Relaxed structures from a DFT study of interstitial H in amorphous Ga-Zn oxide (Ga:Zn = 1:5)

They can include metastable forms and reference structures, such as a clean host or a free molecule. Learned potentials proposed many of the starting structures, and made any amorphous part.

A periodic cell (Ga12HO78Zn60, charge +1), relaxed in r2SCAN:
151
Lattice="12.428 0 0 0 12.428 0 0 0 12.428" pbc="T T T"
Zn 2.948 1.702 0.114
O 5.852 7.673 0.153
Zn 4.841 9.333 0.22
O 3.132 3.63 0.312
O 0.128 8.121 0.435
Zn 5.883 5.653 0.534
Zn 2.691 11.46 0.628
O 0.628 11.558 0.581
O 9.805 3.432 0.654
O 6.227 3.612 0.671
Zn 6.532 12.175 0.769
Zn 7.574 7.794 1.031
O 8.643 11.73 1.094
Zn 8.016 2.765 1.196
Zn 9.479 5.365 1.233
O 0.022 4.935 1.323
Zn 1.915 4.699 1.371
Zn 0.184 9.825 1.361
Ga 9.228 10.046 1.387
O 7.731 5.954 1.608
O 2.282 6.896 1.638
O 3.809 10.146 1.639
O 2.521 0.744 1.73
Zn 0.267 6.841 1.948
Zn 4.695 3.56 1.958
Zn 11.232 3.567 2.005
Zn 0.626 0.493 2.063
O 10.855 10.09 2.164
O 5.143 5.403 2.434
O 8.048 9.123 2.436
Zn 2.75 8.712 2.469
O 6.301 12.321 2.674
O 12.218 2.154 2.777
Zn 8.32 0.139 2.888
O 8.091 2.117 2.995
Zn 3.48 6.1 3.069
O 1.101 9.509 3.114
Zn 4.912 10.995 3.107
O 2.479 4.391 3.227
O 10.043 4.634 3.199
Zn 6.87 5.531 3.403
Zn 3.317 1.049 3.51
O 11.721 7.055 3.52
O 4.7 2.511 3.602
Ga 11.099 10.918 3.771
O 0.11 12.102 3.802
Zn 6.369 1.601 3.927
Zn 0.973 3.292 3.924
O 3.591 7.785 3.962
Zn 11.184 1.19 4.131
O 9.739 12.136 4.135
Ga 7.665 8.976 4.166
Zn 8.897 3.359 4.314
Zn 1.793 11.024 4.276
O 3.568 11.753 4.26
Ga 11.039 5.64 4.422
O 6.958 7.25 4.399
O 6.044 9.899 4.404
Zn 0.115 8.45 4.582
O 2.169 2.027 4.827
Zn 3.516 3.582 4.785
Zn 5.262 8.086 4.845
O 7.397 4.405 4.927
O 12.321 4.412 5.144
O 11.295 9.837 5.202
O 7.147 0.646 5.442
O 10.139 2.17 5.408
Zn 6.397 11.38 5.575
Zn 2.682 8.116 5.676
O 8.604 8.925 5.732
Zn 8.31 6.853 5.846
O 1.892 9.869 5.838
O 10.092 6.213 5.869
Zn 9.007 0.585 6.048
O 0.974 7.298 5.961
O 2.962 4.564 6.313
Zn 1.215 5.377 6.359
Zn 11.511 3.129 6.451
Ga 9.994 9.852 6.488
Zn 2.004 1.431 6.601
O 4.38 7.892 6.575
Zn 6.982 4.352 6.805
O 7.168 6.377 7.311
O 5.975 10.791 7.325
O 9.19 11.356 7.262
O 1.142 12.265 7.338
Ga 1.917 10.638 7.443
Zn 5.096 6.394 7.473
O 0.606 2.526 7.68
Zn 10.631 5.923 7.698
Zn 0.373 7.784 7.744
O 7.742 2.803 7.773
O 3.554 1.484 7.94
Zn 3.614 3.683 7.904
O 10.676 4.02 7.943
O 11.06 9.115 7.876
Zn 4.965 9.237 7.876
O 5.321 4.572 7.963
Zn 4.608 12.21 8.026
O 0.216 5.866 8.105
Zn 12.174 0.847 8.231
O 10.259 1.297 8.252
O 3.529 10.58 8.377
Ga 9.398 2.903 8.562
Zn 7.427 10.999 8.605
Zn 6.555 1.818 8.848
O 1.219 9.372 8.771
Zn 0.294 4.077 8.993
O 9.432 6.683 9.019
Ga 7.393 7.198 8.985
O 5.471 7.726 9.035
Zn 9.894 12.058 9.073
O 7.88 9.018 9.32
Ga 12.008 10.009 9.318
O 6.021 0.071 9.351
Zn 9.767 8.532 9.355
Zn 2.461 1.737 9.485
O 2.505 3.732 9.557
O 11.865 11.8 9.61
Zn 5.932 4.713 9.874
Zn 2.82 9.923 10.13
O 5.64 2.86 10.156
O 9.16 3.459 10.318
O 8.567 11.475 10.266
O 7.253 5.983 10.405
Zn 9.12 5.446 10.551
O 11.072 9.184 10.595
O 12.095 3.55 10.826
Zn 4.897 7.368 10.823
Zn 4.954 11.989 10.911
O 1.414 1.497 11.098
H 0.842 2.324 11.094
Ga 2.976 4.643 11.107
Zn 7.745 9.871 11.138
O 4.6 5.481 11.192
O 3.092 11.51 11.157
Zn 12.357 0.02 11.444
Ga 10.49 2.828 11.431
O 1.577 5.798 11.402
O 3.37 8.554 11.355
O 10.713 1.035 11.641
Zn 8.989 0.207 11.79
Ga 5.973 2.298 11.821
Zn 12.187 5.254 11.802
O 6.123 10.677 11.94
O 10.361 6.063 11.998
Zn 10.781 7.976 12.032
Zn 1.954 7.53 12.171
O 4.762 1.001 12.289
O 7.495 1.35 12.298
O 8.952 8.862 12.397

A periodic cell (Ga12HO78Zn60, charge +1), relaxed in HSE06:
151
Lattice="12.428 0 0 0 12.428 0 0 0 12.428" pbc="T T T"
Zn 2.941 1.703 0.085
O 5.853 7.68 0.157
Zn 4.837 9.34 0.211
O 3.122 3.63 0.297
O 0.126 8.126 0.445
Zn 5.887 5.661 0.546
Zn 2.688 11.459 0.64
O 0.619 11.555 0.578
O 9.805 3.434 0.651
O 6.231 3.611 0.683
Zn 6.541 12.175 0.77
Zn 7.572 7.8 1.033
O 8.652 11.728 1.097
Zn 8.018 2.759 1.201
Zn 9.481 5.366 1.237
O 0.024 4.934 1.331
Zn 1.92 4.708 1.362
Zn 0.173 9.829 1.373
Ga 9.226 10.047 1.396
O 7.738 5.963 1.613
O 2.281 6.895 1.64
O 3.809 10.135 1.642
O 2.511 0.755 1.708
Zn 4.703 3.562 1.967
Zn 11.231 3.565 2
Zn 0.269 6.84 1.951
Zn 0.625 0.494 2.057
O 10.846 10.086 2.177
O 5.145 5.402 2.438
O 8.049 9.126 2.44
Zn 2.752 8.708 2.481
O 6.303 12.313 2.672
O 12.212 2.154 2.774
Zn 8.32 0.138 2.888
O 8.094 2.112 2.999
Zn 3.482 6.101 3.061
O 1.1 9.498 3.118
Zn 4.911 10.992 3.109
O 2.48 4.391 3.219
O 10.05 4.627 3.202
Zn 6.872 5.539 3.409
Zn 3.306 1.052 3.493
O 11.726 7.037 3.53
O 4.699 2.501 3.601
Ga 11.106 10.917 3.774
O 0.111 12.097 3.791
Zn 6.368 1.588 3.922
Zn 0.972 3.297 3.914
O 3.599 7.779 3.963
Zn 11.181 1.183 4.117
O 9.747 12.131 4.128
Ga 7.664 8.973 4.163
O 3.559 11.758 4.24
Zn 8.897 3.356 4.317
Zn 1.789 11.014 4.283
Ga 11.038 5.629 4.426
O 6.96 7.255 4.406
O 6.054 9.901 4.406
Zn 0.106 8.44 4.584
O 2.155 2.024 4.817
Zn 3.503 3.569 4.776
Zn 5.264 8.098 4.846
O 7.397 4.401 4.928
O 12.322 4.405 5.15
O 11.301 9.842 5.203
O 7.152 0.633 5.434
O 10.158 2.163 5.411
Zn 6.401 11.37 5.595
Zn 2.694 8.119 5.672
O 8.621 8.931 5.714
O 1.914 9.871 5.847
O 10.084 6.193 5.865
Zn 8.313 6.869 5.855
Zn 9.009 0.582 6.034
O 0.988 7.305 5.965
O 2.959 4.56 6.303
Zn 1.218 5.383 6.353
Zn 11.521 3.125 6.461
Ga 10 9.856 6.483
Zn 2.003 1.412 6.585
O 4.389 7.896 6.574
Zn 6.992 4.353 6.81
O 7.178 6.385 7.32
O 5.966 10.793 7.338
O 9.197 11.352 7.255
O 1.129 12.25 7.321
Ga 1.914 10.634 7.448
Zn 5.118 6.41 7.484
O 0.626 2.501 7.728
Zn 10.625 5.909 7.692
Zn 0.392 7.782 7.748
O 7.754 2.805 7.781
O 3.541 1.493 7.917
Zn 3.624 3.697 7.893
O 11.058 9.117 7.87
Zn 4.952 9.24 7.879
O 10.692 4.007 7.954
O 5.329 4.581 7.961
Zn 4.59 12.218 8.041
O 0.209 5.871 8.1
Zn 12.162 0.82 8.221
O 10.259 1.291 8.255
O 3.518 10.583 8.385
Ga 9.407 2.895 8.563
Zn 7.415 11 8.614
O 1.212 9.375 8.771
Zn 6.556 1.831 8.861
Zn 0.273 4.09 8.999
O 9.43 6.674 9.012
Ga 7.393 7.2 8.994
O 5.476 7.732 9.043
Zn 9.893 12.047 9.064
O 6.008 0.082 9.345
Zn 9.767 8.519 9.335
O 7.883 9.016 9.328
Ga 12.001 9.995 9.315
Zn 2.366 1.802 9.405
O 2.513 3.77 9.545
O 11.858 11.78 9.608
Zn 5.925 4.724 9.876
Zn 2.818 9.928 10.14
O 5.673 2.873 10.174
O 9.176 3.46 10.312
O 8.562 11.485 10.261
O 7.256 5.989 10.405
Zn 9.12 5.447 10.549
O 11.076 9.151 10.577
O 12.089 3.555 10.835
Zn 4.894 7.365 10.829
Zn 4.959 11.999 10.924
O 1.399 1.506 11.07
H 0.825 2.323 11.088
Ga 2.974 4.65 11.106
Zn 7.756 9.877 11.142
O 4.596 5.483 11.195
O 3.104 11.498 11.177
Zn 12.356 0.025 11.439
Ga 10.49 2.829 11.433
O 1.575 5.796 11.411
O 3.365 8.548 11.353
O 10.71 1.039 11.637
Zn 8.989 0.208 11.794
Ga 5.976 2.305 11.834
Zn 12.185 5.251 11.816
O 6.128 10.679 11.943
O 10.358 6.065 12.003
Zn 10.783 7.977 12.037
Zn 1.947 7.527 12.172
O 4.764 1.014 12.288
O 7.495 1.35 12.305
O 8.958 8.872 12.407

A periodic cell (Ga12HO78Zn60, charge +1), relaxed in r2SCAN:
151
Lattice="12.428 0 0 0 12.428 0 0 0 12.428" pbc="T T T"
Zn 2.919 1.627 0.065
Zn 4.76 9.341 0.127
O 5.799 7.657 0.169
O 3.177 3.574 0.365
O 0.159 8.114 0.398
O 9.776 3.462 0.609
Zn 5.836 5.641 0.564
O 0.596 11.57 0.58
O 6.221 3.599 0.7
Zn 2.642 11.421 0.685
Zn 6.561 12.18 0.728
Zn 7.547 7.795 0.948
O 8.669 11.744 1.098
Zn 8.017 2.77 1.204
Zn 9.451 5.381 1.226
O 0.006 4.9 1.305
Zn 0.172 9.822 1.317
Zn 1.888 4.623 1.354
Ga 9.208 10.04 1.36
O 7.7 5.966 1.6
O 2.285 6.858 1.638
O 3.804 10.086 1.665
O 2.51 0.711 1.759
Zn 0.278 6.811 1.889
Zn 0.577 0.523 2
Zn 4.672 3.519 1.959
Zn 11.189 3.551 1.968
O 10.836 10.01 2.146
O 8.002 9.106 2.37
O 5.12 5.36 2.483
Zn 2.749 8.655 2.477
O 6.287 12.298 2.633
O 12.206 2.166 2.767
Zn 8.297 0.146 2.896
O 8.027 2.134 3.017
Zn 5.037 10.866 2.993
Zn 3.441 6.058 3.088
O 1.077 9.447 3.099
O 2.446 4.35 3.229
O 10.01 4.626 3.201
Zn 6.858 5.537 3.366
O 11.687 7.028 3.425
Zn 3.248 1.141 3.468
O 4.696 2.493 3.648
Ga 11.056 10.9 3.716
O 0.085 12.084 3.743
Zn 6.319 1.479 3.94
Zn 0.921 3.305 3.952
O 3.567 7.735 3.993
Zn 11.181 1.183 4.108
Ga 7.644 8.939 4.099
O 3.519 11.71 4.112
O 9.761 12.156 4.07
Zn 8.895 3.334 4.318
Zn 1.594 10.958 4.261
Ga 11 5.667 4.399
O 7 7.237 4.431
O 5.98 9.838 4.365
Zn 0.014 8.386 4.522
O 2.14 2.018 4.845
Zn 3.485 3.594 4.798
Zn 5.254 8.046 4.855
O 7.52 4.549 5.004
H 3.751 11.527 5.032
O 12.281 4.463 5.139
O 11.311 9.853 5.178
O 7.187 0.497 5.362
O 10.143 2.149 5.382
O 8.416 9.606 5.601
Zn 8.264 6.392 5.725
Zn 2.677 8.182 5.694
Zn 6.883 11.076 5.673
O 10.145 6.533 5.781
O 2.188 10.057 5.841
Zn 8.993 0.655 6.03
O 0.958 7.396 5.96
O 2.919 4.581 6.319
Zn 1.175 5.428 6.34
Zn 11.415 3.207 6.491
Ga 9.998 10.011 6.461
O 4.377 7.906 6.593
Zn 1.948 1.544 6.662
Zn 6.973 4.273 6.884
O 7.175 6.356 7.306
O 9.292 11.532 7.296
O 1.112 12.336 7.345
O 10.046 4.174 7.423
O 5.993 10.824 7.354
Zn 5.117 6.41 7.488
Ga 1.923 10.725 7.482
O 0.523 2.67 7.639
Zn 10.564 5.981 7.649
O 7.632 2.638 7.737
Zn 0.255 7.822 7.72
O 11.028 9.202 7.843
O 3.565 1.518 7.934
Zn 3.62 3.691 7.894
Zn 4.972 9.264 7.884
O 5.317 4.578 7.983
Zn 4.63 12.225 8.029
O 0.129 5.862 8.055
Zn 12.216 0.967 8.334
O 10.338 1.491 8.436
O 3.533 10.617 8.419
Ga 9.28 2.983 8.524
O 1.19 9.418 8.721
Zn 7.396 11.056 8.699
Zn 6.471 1.794 8.915
O 9.432 6.75 9.025
Ga 7.421 7.223 8.954
O 5.497 7.743 9.023
Zn 0.544 4.147 9.068
Zn 9.908 12.198 9.105
Zn 9.763 8.606 9.337
O 7.878 9.065 9.298
Ga 11.995 10.092 9.305
O 5.98 0.045 9.421
O 2.527 3.755 9.549
Zn 2.562 1.697 9.563
O 11.867 11.868 9.619
Zn 5.958 4.701 9.904
Zn 2.8 9.823 10.106
O 5.571 2.862 10.202
O 9.043 3.526 10.277
O 8.593 11.519 10.28
O 7.244 6.022 10.387
O 11.856 3.795 10.614
Zn 9.126 5.503 10.556
O 11.112 9.183 10.559
Zn 4.957 7.317 10.806
Zn 4.945 11.938 10.964
O 1.629 1.317 11.087
Zn 7.765 9.893 11.13
Ga 3.008 4.58 11.153
O 4.619 5.441 11.229
Ga 10.44 2.881 11.334
O 3.369 8.425 11.286
O 3.222 11.224 11.31
Zn 0.058 0.219 11.408
O 1.587 5.71 11.442
O 10.753 1.116 11.652
Zn 9.056 0.242 11.818
Zn 12.147 5.267 11.798
Ga 5.958 2.283 11.857
O 10.326 6.118 12.029
Zn 10.798 8.005 12.011
O 6.161 10.634 11.968
Zn 1.972 7.464 12.158
O 4.787 0.957 12.339
O 7.518 1.363 12.286
O 8.959 8.866 12.359

A periodic cell (Ga12HO78Zn60, charge +1), relaxed in HSE06:
151
Lattice="12.428 0 0 0 12.428 0 0 0 12.428" pbc="T T T"
Zn 2.916 1.639 0.068
Zn 4.75 9.357 0.115
O 5.798 7.67 0.166
O 3.169 3.583 0.359
O 0.154 8.122 0.402
O 9.778 3.463 0.606
Zn 5.838 5.652 0.567
O 0.599 11.567 0.581
O 6.223 3.599 0.712
Zn 2.645 11.425 0.69
Zn 6.569 12.182 0.731
Zn 7.54 7.806 0.955
O 8.677 11.742 1.098
Zn 8.021 2.767 1.202
Zn 9.453 5.383 1.22
O 0.008 4.903 1.306
Zn 0.162 9.827 1.326
Zn 1.893 4.643 1.353
Ga 9.207 10.041 1.37
O 7.706 5.976 1.597
O 2.282 6.859 1.637
O 3.807 10.081 1.67
O 2.51 0.717 1.758
Zn 0.273 6.815 1.887
Zn 0.583 0.522 2.001
Zn 4.68 3.526 1.972
Zn 11.192 3.554 1.963
O 10.83 10.014 2.153
O 8.008 9.109 2.379
O 5.123 5.366 2.482
Zn 2.751 8.655 2.484
O 6.289 12.291 2.631
O 12.205 2.168 2.764
Zn 8.301 0.15 2.89
O 8.028 2.133 3.017
Zn 5.037 10.866 3.002
Zn 3.444 6.065 3.078
O 1.076 9.441 3.103
O 2.452 4.354 3.226
O 10.014 4.624 3.199
Zn 6.861 5.552 3.362
O 11.693 7.018 3.432
Zn 3.245 1.136 3.474
O 4.696 2.482 3.65
Ga 11.06 10.902 3.717
O 0.085 12.08 3.737
Zn 6.322 1.468 3.935
Zn 0.924 3.308 3.945
O 3.573 7.735 3.992
Zn 11.179 1.18 4.094
Ga 7.645 8.941 4.103
O 3.513 11.706 4.114
O 9.767 12.154 4.059
Zn 8.893 3.337 4.316
Zn 1.586 10.949 4.264
Ga 10.998 5.661 4.397
O 7.002 7.245 4.432
O 5.989 9.84 4.369
Zn 0.009 8.377 4.528
O 2.132 2.015 4.844
Zn 3.473 3.583 4.794
Zn 5.255 8.057 4.856
O 7.515 4.55 5.004
H 3.725 11.507 5.031
O 12.28 4.462 5.135
O 11.315 9.856 5.173
O 7.191 0.488 5.358
O 10.15 2.146 5.373
O 8.43 9.604 5.592
Zn 8.253 6.388 5.726
Zn 2.686 8.192 5.688
Zn 6.891 11.069 5.689
O 10.136 6.514 5.774
O 2.198 10.066 5.846
Zn 9.003 0.644 6.006
O 0.972 7.403 5.966
O 2.912 4.573 6.315
Zn 1.171 5.432 6.333
Zn 11.414 3.207 6.488
Ga 10.007 10.012 6.452
O 4.383 7.906 6.59
Zn 1.94 1.543 6.665
Zn 6.97 4.272 6.888
O 7.175 6.358 7.315
O 9.316 11.533 7.274
O 1.105 12.329 7.34
O 10.057 4.162 7.434
O 5.991 10.819 7.361
Zn 5.129 6.422 7.5
Ga 1.917 10.726 7.484
O 0.519 2.66 7.647
Zn 10.558 5.971 7.642
Zn 0.283 7.817 7.731
O 7.628 2.65 7.756
O 11.027 9.202 7.834
O 3.56 1.52 7.925
Zn 3.615 3.702 7.892
Zn 4.964 9.262 7.881
O 5.312 4.583 7.983
Zn 4.62 12.22 8.028
O 0.126 5.864 8.054
Zn 12.201 0.954 8.321
O 10.331 1.485 8.442
O 3.523 10.616 8.418
Ga 9.281 2.975 8.525
O 1.183 9.424 8.719
Zn 7.371 11.052 8.721
Zn 6.463 1.807 8.931
O 9.424 6.744 9.015
Ga 7.419 7.221 8.962
O 5.498 7.746 9.028
Zn 0.536 4.146 9.069
Zn 9.905 12.183 9.087
Zn 9.76 8.595 9.308
O 7.875 9.06 9.308
Ga 11.984 10.082 9.297
O 5.964 0.053 9.413
Zn 2.558 1.725 9.557
O 2.529 3.766 9.552
O 11.859 11.85 9.615
Zn 5.946 4.709 9.904
Zn 2.801 9.828 10.11
O 5.582 2.87 10.222
O 9.061 3.525 10.273
O 8.589 11.527 10.273
O 7.244 6.021 10.385
Zn 9.125 5.502 10.548
O 11.11 9.154 10.535
O 11.864 3.787 10.625
Zn 4.947 7.318 10.811
Zn 4.958 11.947 10.978
O 1.644 1.292 11.08
Zn 7.782 9.895 11.137
Ga 3.006 4.588 11.156
O 4.614 5.444 11.23
Ga 10.444 2.88 11.333
O 3.358 8.42 11.281
O 3.25 11.201 11.328
Zn 0.058 0.216 11.403
O 1.584 5.71 11.441
O 10.752 1.118 11.65
Zn 9.056 0.243 11.818
Zn 12.145 5.261 11.803
Ga 5.959 2.289 11.873
O 10.325 6.12 12.024
Zn 10.797 8.007 12.008
O 6.171 10.639 11.97
Zn 1.961 7.461 12.155
O 4.786 0.968 12.339
O 7.516 1.363 12.289
O 8.965 8.876 12.372

A periodic cell (Ga12HO78Zn60, charge -1), relaxed in r2SCAN:
151
Lattice="12.428 0 0 0 12.428 0 0 0 12.428" pbc="T T T"
Zn 2.99 1.634 0.028
O 5.774 7.741 0.147
Zn 4.777 9.49 0.09
O 3.181 3.577 0.331
O 0.098 8.131 0.431
Zn 5.876 5.686 0.518
O 9.777 3.471 0.626
O 0.66 11.598 0.626
O 6.28 3.633 0.677
Zn 2.721 11.481 0.769
Zn 6.657 12.188 0.833
Zn 7.505 7.873 0.955
O 8.779 11.8 1.143
Zn 8.037 2.761 1.227
Zn 1.895 4.697 1.293
Zn 9.43 5.402 1.25
Zn 0.191 9.852 1.349
O 12.418 4.931 1.369
Ga 9.247 10.075 1.407
O 7.692 6.041 1.604
O 2.553 0.797 1.749
O 2.225 6.923 1.691
O 3.851 10.101 1.737
Zn 4.662 3.541 1.897
Zn 11.186 3.553 1.987
Zn 0.22 6.843 1.952
Zn 0.647 0.536 2.065
O 10.863 10.051 2.216
O 5.104 5.392 2.388
O 7.929 9.223 2.354
Zn 2.773 8.699 2.517
O 6.365 12.314 2.731
O 12.193 2.164 2.769
Zn 8.374 0.147 2.963
O 8.111 2.116 3.021
Zn 3.452 6.08 3.056
O 1.108 9.529 3.11
Zn 4.933 11.011 3.12
O 2.475 4.365 3.166
O 9.99 4.631 3.163
Zn 6.808 5.533 3.378
Zn 3.342 1.098 3.512
O 11.602 7.075 3.487
O 4.74 2.539 3.6
Ga 11.156 10.941 3.786
O 0.155 12.135 3.814
Zn 0.968 3.31 3.884
Zn 6.396 1.607 3.971
O 3.57 7.724 4.009
Ga 7.555 8.972 4.065
Zn 11.197 1.206 4.153
O 9.793 12.14 4.19
Zn 8.873 3.387 4.343
Zn 1.841 11.045 4.275
O 3.607 11.817 4.269
Ga 10.992 5.627 4.392
O 6.871 7.246 4.372
Zn 0.098 8.445 4.507
O 5.982 9.902 4.452
O 2.166 2.065 4.817
Zn 3.52 3.606 4.754
O 7.301 4.367 4.889
Zn 5.206 8.102 4.916
O 12.303 4.421 5.095
O 11.374 9.871 5.217
O 10.132 2.203 5.396
O 7.204 0.609 5.474
O 8.588 8.908 5.542
Zn 6.373 11.378 5.629
Zn 2.641 8.079 5.715
O 9.947 6.015 5.822
Zn 8.274 6.905 5.81
O 2.061 9.902 5.81
O 0.929 7.278 5.858
Zn 9.061 0.586 6.165
O 2.953 4.583 6.282
Zn 1.192 5.378 6.344
Zn 11.494 3.172 6.434
Ga 9.979 9.717 6.403
Zn 1.983 1.44 6.583
O 4.332 7.896 6.644
Zn 6.98 4.383 6.788
O 1.092 12.271 7.237
O 7.181 6.399 7.319
O 9.196 11.2 7.266
Ga 1.802 10.617 7.423
O 5.887 10.777 7.368
Zn 5.122 6.424 7.521
O 10.75 8.515 7.526
Zn 0.147 7.795 7.591
O 0.554 2.517 7.672
O 7.715 2.801 7.725
Zn 10.532 5.935 7.675
O 3.539 1.514 7.905
Zn 3.603 3.7 7.875
O 10.609 3.999 7.93
O 5.319 4.584 7.964
O 0.158 5.834 8.02
Zn 4.847 9.252 7.964
O 10.161 1.188 8.122
Zn 4.526 12.205 8.095
Zn 12.152 0.816 8.214
Ga 9.372 2.833 8.531
O 0.928 9.35 8.478
O 3.385 10.601 8.497
Zn 7.44 10.957 8.573
Zn 6.543 1.827 8.819
Zn 0.213 4.086 8.968
Ga 7.435 7.189 9.028
Zn 10.012 11.863 9.014
O 9.391 6.623 9.096
O 5.506 7.744 9.062
Zn 9.846 8.53 9.199
O 6.035 0.075 9.321
O 7.93 9.021 9.314
Zn 2.425 1.781 9.473
O 2.509 3.774 9.526
O 11.89 11.826 9.638
Zn 5.922 4.705 9.877
Ga 0.047 10.082 9.926
O 5.666 2.848 10.165
O 8.608 11.521 10.234
O 9.081 3.374 10.291
Zn 2.795 9.966 10.271
O 7.226 5.971 10.454
O 11.07 9.138 10.494
Zn 9.098 5.376 10.576
O 11.947 3.693 10.745
Zn 4.882 7.348 10.831
H 1.216 10.223 11.015
Zn 5.203 12.016 10.988
O 1.757 1.134 11.054
Ga 2.989 4.58 11.119
Zn 7.874 9.889 11.109
O 4.6 5.448 11.203
O 3.294 8.394 11.262
Zn 0.087 0.261 11.437
Ga 10.466 2.847 11.407
O 1.594 5.684 11.595
O 3.649 11.079 11.559
O 10.778 1.081 11.689
Zn 9.067 0.21 11.773
Ga 6.045 2.314 11.834
Zn 12.137 5.252 11.842
O 10.316 6.079 12.025
Zn 10.763 7.982 11.987
O 6.352 10.684 12.026
Zn 1.93 7.5 12.208
O 4.868 1.014 12.347
O 7.572 1.358 12.301
O 9.008 8.886 12.418

A periodic cell (Ga12HO78Zn60, charge -1), relaxed in HSE06:
151
Lattice="12.428 0 0 0 12.428 0 0 0 12.428" pbc="T T T"
Zn 2.987 1.642 0.026
O 5.781 7.748 0.146
Zn 4.775 9.496 0.092
O 3.182 3.582 0.332
O 0.097 8.134 0.432
Zn 5.878 5.692 0.528
O 9.779 3.471 0.622
O 0.658 11.592 0.626
O 6.282 3.628 0.691
Zn 2.72 11.477 0.767
Zn 6.665 12.187 0.833
Zn 7.507 7.875 0.962
O 8.78 11.794 1.145
Zn 8.042 2.756 1.226
Zn 9.435 5.403 1.248
Zn 1.9 4.709 1.292
O 12.421 4.929 1.367
Zn 0.183 9.853 1.359
Ga 9.246 10.073 1.413
O 7.7 6.044 1.603
O 2.551 0.795 1.742
O 2.228 6.923 1.687
O 3.848 10.095 1.736
Zn 4.666 3.544 1.907
Zn 0.224 6.843 1.946
Zn 11.189 3.553 1.981
Zn 0.651 0.532 2.065
O 10.858 10.054 2.22
O 5.107 5.393 2.392
O 7.943 9.217 2.364
Zn 2.772 8.697 2.524
O 6.364 12.307 2.726
O 12.192 2.164 2.767
Zn 8.371 0.148 2.962
O 8.108 2.113 3.021
Zn 3.454 6.085 3.048
O 1.106 9.52 3.114
Zn 4.928 11.007 3.122
O 2.474 4.371 3.168
O 9.997 4.627 3.16
Zn 6.811 5.54 3.379
Zn 3.331 1.097 3.512
O 11.614 7.061 3.489
O 4.735 2.531 3.603
Ga 11.157 10.938 3.786
O 0.151 12.127 3.805
Zn 0.968 3.312 3.881
Zn 6.391 1.593 3.962
O 3.575 7.723 4.008
Zn 11.191 1.199 4.135
Ga 7.558 8.966 4.068
O 9.797 12.136 4.181
Zn 8.872 3.385 4.339
Zn 1.834 11.038 4.285
O 3.599 11.814 4.258
Ga 10.993 5.622 4.389
O 6.873 7.251 4.374
O 5.994 9.903 4.447
Zn 0.09 8.436 4.512
O 2.154 2.062 4.818
Zn 3.505 3.595 4.751
O 7.31 4.375 4.893
Zn 5.208 8.111 4.91
O 12.3 4.42 5.094
O 11.365 9.867 5.211
O 10.14 2.197 5.388
O 7.205 0.596 5.464
O 8.592 8.91 5.538
Zn 6.378 11.366 5.642
Zn 2.651 8.089 5.711
O 9.946 6.017 5.81
Zn 8.272 6.909 5.812
O 2.062 9.905 5.823
O 0.943 7.285 5.866
Zn 9.06 0.583 6.152
O 2.946 4.576 6.282
Zn 1.19 5.384 6.341
Zn 11.49 3.17 6.431
Ga 9.98 9.715 6.401
Zn 1.983 1.442 6.593
O 4.342 7.898 6.638
Zn 6.982 4.379 6.793
O 1.085 12.264 7.226
O 7.187 6.404 7.323
O 9.201 11.194 7.263
Ga 1.798 10.618 7.43
O 5.887 10.774 7.376
Zn 5.139 6.437 7.53
O 10.757 8.521 7.522
Zn 0.155 7.799 7.594
O 0.548 2.511 7.685
O 7.716 2.797 7.732
Zn 10.528 5.932 7.662
O 3.532 1.514 7.905
Zn 3.606 3.715 7.877
O 10.603 3.994 7.924
O 5.324 4.592 7.963
O 0.147 5.837 8.015
Zn 4.839 9.251 7.96
O 10.159 1.187 8.115
Zn 4.517 12.202 8.105
Zn 12.146 0.803 8.202
Ga 9.371 2.828 8.526
O 0.932 9.354 8.488
O 3.378 10.599 8.496
Zn 7.442 10.946 8.573
Zn 6.536 1.833 8.833
Zn 0.164 4.087 8.955
Ga 7.436 7.19 9.03
Zn 10.005 11.871 9.013
O 9.388 6.618 9.085
O 5.51 7.749 9.067
Zn 9.847 8.516 9.188
O 6.023 0.078 9.318
O 7.933 9.017 9.319
Zn 2.408 1.815 9.471
O 2.54 3.786 9.536
O 11.884 11.818 9.634
Zn 5.917 4.713 9.879
Ga 0.035 10.078 9.924
O 5.694 2.858 10.184
O 8.608 11.525 10.235
O 9.095 3.372 10.282
Zn 2.79 9.969 10.276
O 7.232 5.973 10.446
O 11.068 9.125 10.483
Zn 9.099 5.378 10.569
O 11.937 3.698 10.743
Zn 4.881 7.35 10.836
O 1.756 1.139 11.05
H 1.196 10.232 11.024
Zn 5.207 12.019 10.996
Ga 2.997 4.585 11.128
Zn 7.882 9.893 11.112
O 4.604 5.453 11.211
O 3.293 8.397 11.261
Zn 0.092 0.256 11.433
Ga 10.465 2.846 11.406
O 1.599 5.68 11.6
O 3.647 11.081 11.557
O 10.78 1.085 11.681
Zn 9.071 0.211 11.779
Ga 6.047 2.317 11.848
Zn 12.14 5.245 11.846
O 10.318 6.081 12.022
Zn 10.763 7.985 11.987
O 6.354 10.685 12.027
Zn 1.927 7.496 12.201
O 4.867 1.021 12.342
O 7.572 1.357 12.306
O 9.011 8.894 12.425
